Relaxed structures: P4/mmm FePd(001) on P-4m2 Ga2AsP(001) [zincblende (100)]

4 cells of FePd(001) on 2 of Ga2AsP(001), with [010] along [110]; the film is strained by +2.5% and +2.5% in the plane and −2.7% along its normal. The learned potential PET-MAD placed the film on the substrate, for up to three pairs of terminations. DFT then relaxed up to 6 Å on each side of the interface, with the rest of the substrate held and the rest of the film rigid, and the same atoms of each slab alone.

The interface (8 As, 16 Fe, 16 Ga, 8 P and 16 Pd atoms), relaxed in r2SCAN+rVV10:
64
Lattice="3.9122 3.9122 0 -3.9122 3.9122 0 0 0 48" pbc="T T F"
Ga -1.956 3.915 7.187
As 0.32 3.918 7.3
As 3.59 3.916 7.305
Ga -0.001 1.961 8.828
Ga 0.001 5.872 8.831
P -1.954 1.963 10.205
P -1.957 5.862 10.205
Ga -1.956 3.912 11.536
Ga 1.956 3.912 11.536
As 0 0 12.975
As 0 3.912 12.975
Ga 0 1.956 14.414
Ga 0 5.868 14.414
P -1.956 1.956 15.756
P 1.956 1.956 15.756
Ga -1.956 3.912 17.097
Ga 1.956 3.912 17.097
As 0 0 18.536
As 0 3.912 18.536
Ga 0 1.956 19.975
Ga 0 5.868 19.975
P -1.956 1.956 21.317
P 1.956 1.956 21.317
Ga -1.949 3.912 22.668
Ga 1.962 3.913 22.667
As 0.008 4.184 24.083
As 0.005 7.56 24.079
Ga -0.007 1.957 24.98
Ga -0.038 4.273 26.574
Ga -0.037 7.452 26.558
P -1.84 1.957 26.703
P 1.815 1.957 26.711
Fe -0.02 1.949 28.218
Fe -1.999 3.893 28.227
Fe 1.927 3.93 28.227
Fe -0.007 5.872 28.433
Pd -1.948 1.954 30.134
Pd 1.906 1.954 30.113
Pd -0.023 3.9 30.111
Pd 3.889 3.922 30.112
Fe -0.014 1.952 31.942
Fe -1.978 3.913 31.921
Fe 1.938 3.906 31.921
Fe -0.023 5.869 31.906
Pd 1.938 1.954 33.741
Pd -0.018 3.91 33.741
Pd 3.894 3.91 33.741
Pd 1.938 5.866 33.741
Fe -0.018 1.954 35.552
Fe -1.974 3.91 35.552
Fe 1.938 3.91 35.552
Fe -0.018 5.866 35.552
Pd 1.938 1.954 37.362
Pd -0.018 3.91 37.362
Pd 3.894 3.91 37.362
Pd 1.938 5.866 37.362
Fe -0.018 1.954 39.172
Fe -1.974 3.91 39.172
Fe 1.938 3.91 39.172
Fe -0.018 5.866 39.172
Pd 1.938 1.954 40.983
Pd -0.018 3.91 40.983
Pd 3.894 3.91 40.983
Pd 1.938 5.866 40.983

The strained slab of P4/mmm FePd(001) alone (16 Fe and 16 Pd atoms), relaxed in r2SCAN+rVV10:
32
Lattice="3.9122 3.9122 0 -3.9122 3.9122 0 0 0 25.92" pbc="T T F"
Fe -0.265 1.951 6.638
Fe -2.221 3.907 6.638
Fe 1.691 3.907 6.638
Fe -0.265 5.863 6.638
Pd 1.691 1.951 8.424
Pd -0.265 3.907 8.424
Pd 3.647 3.907 8.424
Pd 1.691 5.863 8.424
Fe -0.265 1.951 10.244
Fe -2.221 3.907 10.244
Fe 1.691 3.907 10.244
Fe -0.265 5.863 10.244
Pd 1.691 1.951 12.055
Pd -0.265 3.907 12.055
Pd 3.647 3.907 12.055
Pd 1.691 5.863 12.055
Fe -0.265 1.951 13.865
Fe -2.221 3.907 13.865
Fe 1.691 3.907 13.865
Fe -0.265 5.863 13.865
Pd 1.691 1.951 15.676
Pd -0.265 3.907 15.676
Pd 3.647 3.907 15.676
Pd 1.691 5.863 15.676
Fe -0.265 1.951 17.486
Fe -2.221 3.907 17.486
Fe 1.691 3.907 17.486
Fe -0.265 5.863 17.486
Pd 1.691 1.951 19.296
Pd -0.265 3.907 19.296
Pd 3.647 3.907 19.296
Pd 1.691 5.863 19.296

The interface (8 As, 16 Fe, 16 Ga, 8 P and 16 Pd atoms), relaxed in r2SCAN+rVV10:
64
Lattice="3.9122 3.9122 0 -3.9122 3.9122 0 0 0 48" pbc="T T F"
Ga -0.003 5.868 6.67
P -1.734 1.958 6.784
P 1.727 1.96 6.786
Ga -1.958 3.914 8.213
Ga 1.952 3.914 8.215
As -0.003 0.003 9.675
As -0.002 3.91 9.677
Ga 0 1.956 11.1
Ga 0 5.868 11.1
P -1.956 1.956 12.442
P 1.956 1.956 12.442
Ga -1.956 3.912 13.783
Ga 1.956 3.912 13.783
As 0 0 15.222
As 0 3.912 15.222
Ga 0 1.956 16.661
Ga 0 5.868 16.661
P -1.956 1.956 18.003
P 1.956 1.956 18.003
Ga -1.956 3.912 19.344
Ga 1.956 3.912 19.344
As 0 0 20.783
As 0 3.912 20.783
Ga 0.001 1.914 22.227
Ga 0.001 5.913 22.215
P -1.965 1.969 23.575
P 1.967 1.969 23.573
Ga -1.274 3.921 24.739
Ga 1.276 3.919 24.74
As -1.988 4.071 27.119
As 1.992 4.07 27.119
Ga 0.002 2.099 27.325
Fe 0.003 4.238 28.734
Fe -1.746 6.018 28.714
Fe 1.751 6.018 28.713
Fe 0.002 7.771 28.75
Pd 0.003 2.096 30.339
Pd -1.95 4.057 30.531
Pd 1.956 4.057 30.531
Pd 0.003 6.01 30.686
Fe 0.003 0.214 32.332
Fe -1.879 2.101 32.327
Fe 1.885 2.101 32.327
Fe 0.003 3.986 32.334
Pd 0.004 2.101 34.148
Pd -1.952 4.057 34.148
Pd 1.96 4.057 34.148
Pd 0.004 6.014 34.148
Fe 0.004 0.145 35.959
Fe -1.952 2.101 35.959
Fe 1.96 2.101 35.959
Fe 0.004 4.057 35.959
Pd 0.004 2.101 37.769
Pd -1.952 4.057 37.769
Pd 1.96 4.057 37.769
Pd 0.004 6.014 37.769
Fe 0.004 0.145 39.579
Fe -1.952 2.101 39.579
Fe 1.96 2.101 39.579
Fe 0.004 4.057 39.579
Pd 0.004 2.101 41.39
Pd -1.952 4.057 41.39
Pd 1.96 4.057 41.39
Pd 0.004 6.014 41.39
